Relaxed structures from a DFT study of one Sc atom on free-standing pristine monolayer 1H-MoSe2

They can include metastable forms and reference structures, such as a clean host or a free molecule. Learned potentials proposed many of the starting structures, and made any amorphous part.

A slab (Mo27ScSe54, net moment 1 μB), relaxed in r2SCAN+rVV10:
82
Lattice="14.8664 8.5831 0 -14.8664 8.5831 0 0 0 17" pbc="T T F"
Se -6.622 3.822 6.164
Se -3.304 3.808 6.193
Se 3.302 3.808 6.193
Se 6.619 3.822 6.164
Se -8.282 6.686 6.17
Se -4.966 6.676 6.157
Se -1.652 6.651 6.171
Se 1.65 6.652 6.171
Se 4.963 6.676 6.157
Se 8.28 6.687 6.17
Se -9.914 9.538 6.19
Se -6.605 9.543 6.158
Se -3.305 9.528 6.155
Se -0.001 9.519 6.156
Se 3.303 9.529 6.155
Se 6.603 9.543 6.159
Se 9.911 9.538 6.19
Se -4.937 12.415 6.17
Se -1.655 12.393 6.182
Se 1.653 12.394 6.183
Se 4.935 12.415 6.17
Se -1.639 0.947 6.308
Se 1.637 0.947 6.308
Se -0.001 3.758 6.254
Se -11.628 6.721 6.266
Se 11.625 6.721 6.265
Se -0.001 15.232 6.255
Mo -8.271 4.776 7.827
Mo -4.973 4.78 7.825
Mo 4.971 4.78 7.825
Mo 8.269 4.777 7.826
Mo -6.613 7.633 7.819
Mo -3.309 7.624 7.816
Mo -0.001 7.62 7.824
Mo 3.307 7.624 7.816
Mo 6.61 7.633 7.819
Mo -8.242 10.5 7.826
Mo -4.951 10.493 7.816
Mo -1.653 10.466 7.819
Mo 1.651 10.466 7.819
Mo 4.948 10.493 7.816
Mo 8.24 10.5 7.826
Mo -1.663 4.776 7.861
Mo 1.661 4.776 7.861
Mo -9.892 7.645 7.859
Mo 9.89 7.645 7.859
Mo -11.507 10.516 7.876
Mo 11.504 10.516 7.876
Mo -3.3 13.338 7.854
Mo -0.001 13.287 7.865
Mo 3.298 13.338 7.854
Mo -1.558 16.21 7.943
Mo 1.556 16.211 7.944
Mo -0.001 1.9 7.97
Se -6.626 3.825 9.483
Se 6.624 3.825 9.483
Se -3.345 3.865 9.51
Se -0.001 3.869 9.543
Se 3.343 3.865 9.51
Se -8.244 6.673 9.498
Se -4.965 6.687 9.477
Se -1.66 6.695 9.493
Se 1.658 6.696 9.493
Se 4.963 6.687 9.477
Se 8.242 6.673 9.498
Se 11.553 6.669 9.514
Se -9.845 9.546 9.514
Se -6.592 9.54 9.476
Se -3.311 9.524 9.473
Se -0.001 9.519 9.48
Se 3.309 9.524 9.474
Se 6.59 9.54 9.476
Se 9.843 9.546 9.514
Se -1.678 12.332 9.503
Se 1.676 12.332 9.503
Se -4.963 12.389 9.492
Se 4.96 12.389 9.492
Se 3.311 15.253 9.515
Se -1.824 1.089 9.715
Se 1.822 1.09 9.714
Se -0.001 15.008 9.711
Sc 0 17.135 10.845

A slab (Mo27ScSe54, net moment 1 μB), relaxed in r2SCAN+rVV10:
82
Lattice="14.8664 8.5831 0 -14.8664 8.5831 0 0 0 17" pbc="T T F"
Se -6.589 3.805 5.935
Se -3.291 3.807 5.933
Se 3.328 3.806 5.935
Se -11.544 6.665 5.94
Se -8.244 6.667 5.935
Se -4.938 6.663 5.935
Se -1.633 6.662 5.939
Se 1.671 6.66 5.94
Se 4.976 6.663 5.936
Se 8.282 6.667 5.935
Se -9.893 9.526 5.94
Se -6.588 9.526 5.931
Se -3.284 9.525 5.93
Se 0.019 9.519 5.935
Se 3.323 9.525 5.931
Se 6.626 9.525 5.93
Se 9.931 9.527 5.939
Se -8.24 12.388 5.935
Se -4.937 12.387 5.931
Se -1.631 12.386 5.935
Se 1.669 12.385 5.935
Se 4.975 12.386 5.931
Se -3.284 15.248 5.938
Se 0.02 15.243 5.934
Se -1.625 0.948 5.975
Se 0.018 3.791 5.976
Se -13.202 9.53 5.975
Mo -3.304 1.919 7.603
Mo 0.02 1.894 7.641
Mo -8.242 4.758 7.591
Mo -4.939 4.758 7.597
Mo -1.661 4.761 7.603
Mo 1.697 4.761 7.605
Mo 4.977 4.758 7.598
Mo -9.891 7.618 7.6
Mo -6.59 7.62 7.591
Mo -3.287 7.623 7.592
Mo 0.019 7.617 7.599
Mo 3.325 7.622 7.592
Mo 6.628 7.62 7.591
Mo 9.93 7.618 7.599
Mo -11.524 10.5 7.605
Mo -8.235 10.479 7.593
Mo -4.936 10.479 7.588
Mo -1.634 10.476 7.59
Mo 1.672 10.476 7.59
Mo 4.974 10.478 7.588
Mo 8.272 10.479 7.592
Mo -6.586 13.341 7.59
Mo -3.287 13.336 7.591
Mo 0.02 13.338 7.596
Mo 3.325 13.336 7.592
Mo -1.626 16.175 7.603
Mo 1.664 16.175 7.605
Se -6.583 9.526 9.249
Se -3.287 9.529 9.248
Se 3.325 9.528 9.249
Se 6.622 9.526 9.249
Se -4.938 12.383 9.248
Se -1.635 12.38 9.249
Se 4.976 12.382 9.248
Se -3.301 3.813 9.275
Se 0.018 3.841 9.3
Se 3.338 3.812 9.275
Se -8.237 6.663 9.251
Se -4.941 6.671 9.25
Se -1.642 6.678 9.256
Se 1.679 6.678 9.257
Se 4.979 6.67 9.251
Se 8.276 6.663 9.251
Se -13.159 9.504 9.297
Se -9.874 9.526 9.258
Se 0.019 9.528 9.25
Se 9.913 9.526 9.256
Se 13.197 9.505 9.297
Se -8.232 12.387 9.251
Se 1.673 12.38 9.25
Se 8.27 12.387 9.251
Se -3.293 15.233 9.257
Se 0.018 15.231 9.273
Se 3.332 15.232 9.258
Sc 0.017 1.889 11.07

A slab (Mo27ScSe54, net moment 1 μB), relaxed in r2SCAN+rVV10:
82
Lattice="14.8664 8.5831 0 -14.8664 8.5831 0 0 0 17" pbc="T T F"
Se 1.561 1.242 6.308
Se 3.287 4 6.334
Se -8.107 6.569 6.334
Se 3.507 15.036 6.308
Se 6.595 3.822 6.385
Se -4.898 6.63 6.424
Se 4.944 6.749 6.424
Se -10 9.486 6.423
Se -6.607 9.523 6.385
Se -3.282 3.751 6.512
Se -0.054 3.851 6.503
Se -1.644 6.68 6.465
Se 1.619 6.742 6.456
Se 8.265 6.675 6.45
Se -3.302 9.543 6.45
Se 6.614 9.542 6.465
Se 9.942 9.51 6.523
Se -0.008 9.578 6.524
Se 3.259 9.588 6.512
Se 4.959 12.333 6.503
Se 8.3 12.336 6.456
Se -4.932 12.412 6.48
Se 13.203 9.41 6.676
Se -1.606 12.469 6.662
Se 1.536 12.452 6.676
Se -3.22 15.263 6.661
Se 0.312 15.44 7.291
Mo -12.239 8.193 7.812
Mo 3.246 2.187 8.016
Mo 4.95 4.822 8.05
Mo -9.698 7.44 8.016
Mo -6.564 7.598 8.05
Mo -8.284 10.477 8.017
Mo -8.199 4.732 8.104
Mo -4.943 4.744 8.119
Mo 8.218 4.749 8.089
Mo 1.65 4.839 8.104
Mo -3.305 7.621 8.102
Mo -0.02 7.648 8.145
Mo 6.598 7.633 8.102
Mo 3.289 7.653 8.119
Mo -4.993 10.465 8.089
Mo 8.265 10.464 8.145
Mo -0.07 1.992 8.204
Mo -1.669 4.8 8.156
Mo 9.844 7.606 8.177
Mo -1.705 10.445 8.177
Mo 1.627 10.487 8.233
Mo 4.974 10.46 8.157
Mo 11.547 10.471 8.233
Mo 3.341 13.249 8.204
Mo -3.368 13.315 8.249
Mo 13.103 7.607 8.521
Mo -0.075 13.267 8.522
Se -9.975 9.5 9.574
Se -4.948 6.67 9.749
Se 4.954 6.686 9.749
Se -6.672 9.513 9.704
Se -8.313 12.354 9.704
Se 1.727 1.204 9.804
Se -3.323 3.847 9.826
Se 0 3.919 9.816
Se 3.335 3.954 9.767
Se -11.309 6.616 9.803
Se -8.123 6.634 9.767
Se 8.169 6.624 9.783
Se -1.678 6.702 9.799
Se 1.645 6.71 9.787
Se -3.394 9.485 9.783
Se -0.044 9.502 9.846
Se 3.322 9.505 9.826
Se 6.617 9.501 9.799
Se 9.858 9.517 9.846
Se -5.081 12.326 9.797
Se 5.046 12.346 9.816
Se 8.285 12.375 9.787
Sc 1.1 15.895 9.784
Se 11.288 6.617 9.947
Se -1.841 12.19 9.947
Se -1.681 1.052 9.972
Se 1.722 12.324 9.972
Se -0.808 14.794 10.692

A slab (Mo27ScSe54, net moment 1 μB), relaxed in r2SCAN+rVV10:
82
Lattice="14.8664 8.5831 0 -14.8664 8.5831 0 0 0 17" pbc="T T F"
Se -0.323 15.072 6.648
Se 3.286 4.058 6.729
Se -8.058 6.539 6.729
Se 1.651 1.084 6.848
Se -3.29 3.785 6.841
Se 6.567 3.815 6.841
Se -0.016 3.852 6.843
Se -11.45 6.611 6.848
Se -4.904 6.629 6.834
Se 11.432 6.622 6.828
Se -1.657 6.678 6.829
Se 4.941 6.743 6.834
Se 8.2 6.654 6.827
Se 1.612 6.755 6.832
Se -6.627 9.501 6.841
Se -3.352 9.497 6.828
Se -0.042 9.549 6.836
Se 6.606 9.532 6.829
Se 9.901 9.495 6.836
Se 13.18 9.497 6.85
Se 3.285 9.563 6.841
Se -1.764 12.311 6.828
Se 8.308 12.324 6.833
Se -5.025 12.358 6.838
Se 4.979 12.366 6.843
Se -9.934 9.523 6.879
Se 1.6 12.388 6.85
Mo -0.081 1.951 8.5
Mo 3.272 2.387 8.499
Mo -4.932 4.725 8.498
Mo -1.658 4.786 8.499
Mo 4.93 4.847 8.498
Mo 8.202 4.757 8.498
Mo 1.641 4.866 8.498
Mo -9.512 7.363 8.499
Mo -6.552 7.568 8.498
Mo -3.298 7.606 8.498
Mo 6.589 7.646 8.498
Mo 9.828 7.587 8.498
Mo 13.041 7.573 8.499
Mo -0.036 7.659 8.498
Mo 3.277 7.671 8.498
Mo -11.669 8.523 8.501
Mo -4.994 10.447 8.498
Mo -1.73 10.441 8.498
Mo 8.267 10.444 8.498
Mo -8.249 10.496 8.498
Mo 1.616 10.494 8.499
Mo 4.968 10.476 8.499
Mo 11.548 10.457 8.498
Mo -0.136 13.229 8.499
Mo -3.389 13.302 8.498
Mo 3.3 13.26 8.5
Mo 6.686 13.293 8.499
Sc 1.08 15.88 8.502
Se -9.932 9.524 10.119
Se 13.179 9.496 10.147
Se 1.599 12.387 10.148
Se 1.652 1.087 10.153
Se -3.291 3.785 10.156
Se 6.567 3.816 10.155
Se -0.017 3.853 10.155
Se -11.448 6.61 10.153
Se -4.904 6.629 10.162
Se 11.43 6.622 10.168
Se -1.657 6.678 10.167
Se 4.941 6.744 10.162
Se 8.2 6.654 10.168
Se 1.612 6.755 10.164
Se -6.626 9.501 10.155
Se -3.352 9.497 10.168
Se -0.042 9.549 10.16
Se 6.606 9.531 10.167
Se 9.9 9.494 10.16
Se 3.285 9.562 10.156
Se -1.765 12.31 10.169
Se 8.308 12.324 10.164
Se -5.025 12.358 10.158
Se 4.979 12.365 10.155
Se 3.287 4.059 10.268
Se -8.056 6.539 10.268
Se -0.328 15.069 10.352

A slab (Mo27ScSe54, net moment 1 μB), relaxed in r2SCAN+rVV10:
82
Lattice="14.8664 8.5831 0 -14.8664 8.5831 0 0 0 17" pbc="T T F"
Se -12.893 9.342 6.647
Se -1.64 6.912 6.731
Se 9.704 9.393 6.731
Se -0.005 3.939 6.848
Se -8.195 6.629 6.84
Se 4.938 6.639 6.843
Se 8.206 6.595 6.835
Se -4.92 6.67 6.843
Se 1.664 6.706 6.844
Se -9.784 9.476 6.83
Se -6.553 9.508 6.83
Se 3.304 9.532 6.832
Se 6.551 9.483 6.837
Se 13.096 9.464 6.848
Se -3.294 9.598 6.837
Se 0.035 9.609 6.835
Se -8.253 12.349 6.838
Se -4.959 12.385 6.832
Se -1.638 12.417 6.843
Se 1.689 12.403 6.838
Se 4.999 12.351 6.83
Se 8.274 12.355 6.843
Se -3.332 15.219 6.844
Se 3.412 15.165 6.83
Se -3.286 3.794 6.88
Se 3.334 3.768 6.851
Se 0.048 15.241 6.851
Sc 0.569 1.57 8.5
Mo -1.551 2.793 8.5
Mo 4.966 4.728 8.5
Mo -4.97 4.767 8.5
Mo 1.729 4.805 8.5
Mo -1.625 5.241 8.5
Mo -9.83 7.573 8.5
Mo -6.555 7.611 8.5
Mo 3.305 7.64 8.5
Mo 6.579 7.579 8.5
Mo 9.827 7.564 8.5
Mo -3.283 7.701 8.5
Mo 0.006 7.72 8.5
Mo 11.159 10.216 8.5
Mo -11.394 10.427 8.5
Mo -8.181 10.441 8.5
Mo 8.199 10.422 8.5
Mo -4.943 10.5 8.5
Mo -1.631 10.525 8.5
Mo 1.683 10.513 8.5
Mo 4.945 10.46 8.5
Mo -6.62 13.298 8.5
Mo -3.321 13.33 8.5
Mo 0.031 13.348 8.5
Mo 3.377 13.294 8.5
Mo 6.641 13.301 8.5
Mo -1.653 16.113 8.5
Mo 1.782 16.083 8.5
Se -3.286 3.795 10.12
Se 3.334 3.768 10.149
Se 0.048 15.242 10.149
Se -0.004 3.939 10.153
Se -8.195 6.629 10.16
Se 4.938 6.639 10.158
Se 8.206 6.595 10.166
Se -4.92 6.67 10.158
Se 1.663 6.706 10.156
Se -9.784 9.476 10.17
Se -6.553 9.508 10.171
Se 3.304 9.532 10.169
Se 6.551 9.483 10.164
Se 13.096 9.464 10.152
Se -3.294 9.597 10.164
Se 0.035 9.609 10.166
Se -8.254 12.349 10.162
Se -4.959 12.385 10.169
Se -1.638 12.417 10.158
Se 1.689 12.403 10.162
Se 4.999 12.351 10.171
Se 8.274 12.355 10.158
Se -3.332 15.219 10.157
Se 3.411 15.165 10.17
Se -1.64 6.912 10.27
Se 9.704 9.393 10.27
Se -12.893 9.342 10.353

A slab (Mo27ScSe54, net moment 1 μB), relaxed in r2SCAN+rVV10:
82
Lattice="14.8664 8.5831 0 -14.8664 8.5831 0 0 0 17" pbc="T T F"
Se -12.839 9.341 6.083
Se 12.902 9.378 6.094
Se -3.402 3.818 6.322
Se -1.652 6.798 6.341
Se -3.386 15.16 6.315
Se 0.034 15.184 6.308
Se -8.231 6.635 6.422
Se -4.972 6.667 6.426
Se 8.217 6.65 6.409
Se -9.811 9.504 6.415
Se -6.603 9.511 6.423
Se 0.019 9.511 6.441
Se 3.313 9.508 6.448
Se 6.588 9.512 6.436
Se 9.81 9.518 6.377
Se -3.326 9.569 6.388
Se 1.686 12.341 6.398
Se 4.99 12.348 6.43
Se -8.279 12.381 6.445
Se -4.999 12.364 6.392
Se -1.661 12.358 6.367
Se 8.252 12.397 6.435
Se 3.407 15.139 6.364
Se 3.257 3.851 6.536
Se 4.939 6.663 6.469
Se 1.656 6.608 6.567
Se -0.034 3.791 6.95
Sc 0.065 1.308 7.471
Mo -1.7 16.094 7.909
Mo -1.93 4.946 7.994
Mo 9.898 7.605 8.029
Mo -11.467 10.461 8.04
Mo 11.465 10.485 7.993
Mo -3.33 13.31 8.024
Mo 0.005 13.315 8.008
Mo 1.737 16.093 7.957
Mo -4.94 4.744 8.079
Mo 4.974 4.758 8.132
Mo -9.881 7.581 8.066
Mo -6.608 7.61 8.09
Mo -0.021 7.635 8.131
Mo 6.608 7.616 8.103
Mo -3.327 7.687 8.051
Mo 3.317 7.652 8.143
Mo -8.223 10.46 8.1
Mo -4.963 10.484 8.073
Mo -1.665 10.489 8.056
Mo 1.661 10.478 8.093
Mo 4.964 10.47 8.107
Mo 8.238 10.476 8.084
Mo -6.608 13.334 8.076
Mo 3.337 13.299 8.071
Mo 6.615 13.328 8.101
Mo 1.721 4.81 8.363
Mo -0.73 3.168 9.343
Se -13.245 9.515 9.57
Se 13.162 9.453 9.591
Se 0.006 15.246 9.601
Se -4.942 6.673 9.726
Se -1.723 6.723 9.741
Se 8.285 6.661 9.729
Se -9.887 9.484 9.734
Se 9.902 9.504 9.699
Se -3.311 9.562 9.733
Se -0.025 9.571 9.747
Se -4.949 12.389 9.724
Se -1.653 12.405 9.687
Se 1.637 12.401 9.716
Se -3.294 15.224 9.658
Se 3.309 15.223 9.71
Se -3.244 3.72 9.834
Se 3.441 3.7 9.814
Se -8.252 6.653 9.753
Se 4.981 6.675 9.787
Se 1.668 6.824 9.849
Se -6.586 9.514 9.756
Se 6.616 9.521 9.764
Se 3.309 9.567 9.781
Se -8.217 12.375 9.761
Se 4.964 12.378 9.761
Se 8.276 12.384 9.75
Se 0.615 4.203 10.917

A slab (Mo27ScSe54, net moment 1 μB), relaxed in r2SCAN+rVV10:
82
Lattice="14.8664 8.5831 0 -14.8664 8.5831 0 0 0 17" pbc="T T F"
Se 0.003 15.289 5.331
Se -1.658 0.986 5.444
Se 1.664 0.986 5.444
Se -11.525 6.691 5.414
Se 11.531 6.691 5.414
Se -1.633 12.414 5.44
Se 1.639 12.414 5.439
Se -6.601 3.833 5.521
Se -3.306 3.829 5.519
Se 0.003 3.839 5.505
Se 3.312 3.829 5.52
Se 6.607 3.833 5.521
Se -8.249 6.696 5.513
Se -4.949 6.694 5.531
Se -1.65 6.695 5.524
Se 1.656 6.695 5.524
Se 4.955 6.694 5.531
Se 8.255 6.696 5.513
Se -9.903 9.558 5.509
Se -6.603 9.55 5.519
Se -3.294 9.555 5.515
Se 0.003 9.555 5.51
Se 3.3 9.554 5.514
Se 6.609 9.55 5.519
Se 9.909 9.558 5.509
Se -4.96 12.406 5.497
Se 4.966 12.406 5.497
Mo 0.003 13.468 7.039
Mo -1.642 16.165 7.006
Mo 1.648 16.165 7.006
Mo 0.003 1.897 7.12
Mo -9.932 7.64 7.149
Mo 9.939 7.64 7.149
Mo -3.268 13.389 7.107
Mo 3.275 13.389 7.107
Mo -3.296 1.902 7.157
Mo -8.264 4.788 7.167
Mo -4.951 4.782 7.184
Mo -1.648 4.777 7.174
Mo 1.654 4.777 7.174
Mo 4.957 4.782 7.184
Mo 8.27 4.788 7.167
Mo -6.608 7.648 7.182
Mo 6.614 7.648 7.182
Mo -3.295 7.655 7.184
Mo 0.003 7.652 7.178
Mo 3.301 7.655 7.183
Mo -11.565 10.485 7.157
Mo -8.255 10.505 7.176
Mo -4.945 10.511 7.168
Mo -1.636 10.541 7.151
Mo 1.642 10.541 7.151
Mo 4.951 10.511 7.168
Mo 8.261 10.505 7.176
Se -6.615 3.832 8.833
Se -3.293 3.807 8.828
Se 0.003 3.792 8.81
Se 3.299 3.806 8.828
Se 6.622 3.832 8.834
Se -8.285 6.694 8.824
Se -4.951 6.696 8.84
Se -1.645 6.69 8.837
Se 1.651 6.69 8.837
Se 4.957 6.696 8.84
Se 8.291 6.695 8.824
Se -13.256 9.453 8.771
Se -9.917 9.538 8.819
Se 9.924 9.538 8.819
Se 13.262 9.453 8.771
Se -6.597 9.56 8.834
Se -3.279 9.586 8.827
Se 0.003 9.584 8.82
Se 3.286 9.586 8.826
Se 6.603 9.561 8.834
Se -4.91 12.435 8.799
Se 4.916 12.435 8.799
Se -1.586 12.53 8.769
Se 1.593 12.53 8.769
Se -3.199 15.258 8.781
Se 3.205 15.258 8.781
Sc 0 15.733 9.527
Se 0.005 14.847 11.669

A slab (Mo27ScSe54, net moment 1 μB), relaxed in r2SCAN+rVV10:
82
Lattice="14.8664 8.5831 0 -14.8664 8.5831 0 0 0 17" pbc="T T F"
Se -12.857 9.714 5.33
Sc 1.226 0.718 7.471
Se -1.565 0.959 8.232
Se 0.046 3.728 8.221
Se 3.215 3.696 8.233
Se -3.306 3.807 8.184
Se 6.562 3.792 8.182
Se -1.659 6.643 8.179
Se 1.635 6.622 8.203
Se 4.919 6.635 8.176
Se -8.318 6.695 8.204
Se -4.985 6.672 8.169
Se 8.244 6.667 8.166
Se 11.577 6.689 8.193
Se -11.617 6.765 8.221
Se -10.061 9.526 8.233
Se -6.665 9.532 8.176
Se -3.327 9.529 8.163
Se -0.015 9.52 8.169
Se 3.281 9.52 8.169
Se 6.585 9.527 8.163
Se 9.916 9.536 8.175
Se -4.975 12.396 8.166
Se -1.654 12.41 8.174
Se 1.641 12.407 8.183
Se 4.919 12.415 8.179
Se 8.233 12.4 8.17
Se 0.045 15.34 8.231
Mo -3.303 1.908 9.846
Mo -4.974 4.763 9.827
Mo 8.234 4.759 9.824
Mo -6.634 7.627 9.835
Mo -3.323 7.618 9.821
Mo -0.019 7.614 9.835
Mo 3.285 7.614 9.834
Mo 6.583 7.613 9.819
Mo 9.899 7.626 9.829
Mo -4.986 10.484 9.819
Mo -1.669 10.487 9.818
Mo 1.634 10.484 9.827
Mo 4.932 10.486 9.821
Mo 8.243 10.484 9.819
Mo -3.317 13.349 9.829
Mo 6.581 13.35 9.836
Mo -0.003 13.36 9.845
Mo -1.654 4.743 9.853
Mo 1.631 4.724 9.895
Mo 4.913 4.734 9.851
Mo -9.964 7.64 9.895
Mo 13.218 7.636 9.882
Mo -8.314 10.478 9.851
Mo 3.277 13.369 9.854
Mo 0.038 1.926 9.997
Mo 3.198 1.851 9.962
Mo -13.182 7.662 9.995
Se -3.329 3.81 11.494
Se 6.586 3.807 11.492
Se -8.269 6.667 11.506
Se -4.973 6.672 11.484
Se -1.678 6.673 11.489
Se 1.636 6.679 11.505
Se 4.938 6.662 11.488
Se 8.237 6.668 11.479
Se 11.536 6.665 11.498
Se -6.631 9.536 11.488
Se -3.327 9.532 11.472
Se -0.023 9.532 11.482
Se 3.287 9.53 11.483
Se 6.587 9.526 11.472
Se 9.89 9.536 11.484
Se -4.977 12.389 11.479
Se -1.666 12.388 11.483
Se 1.631 12.385 11.494
Se 4.936 12.383 11.489
Se 8.239 12.388 11.482
Se -0.035 3.839 11.588
Se 3.293 3.794 11.562
Se -9.938 9.545 11.562
Se 13.177 9.53 11.559
Se -0.028 15.237 11.558
Se 3.302 15.223 11.587
Se 1.621 0.941 11.671
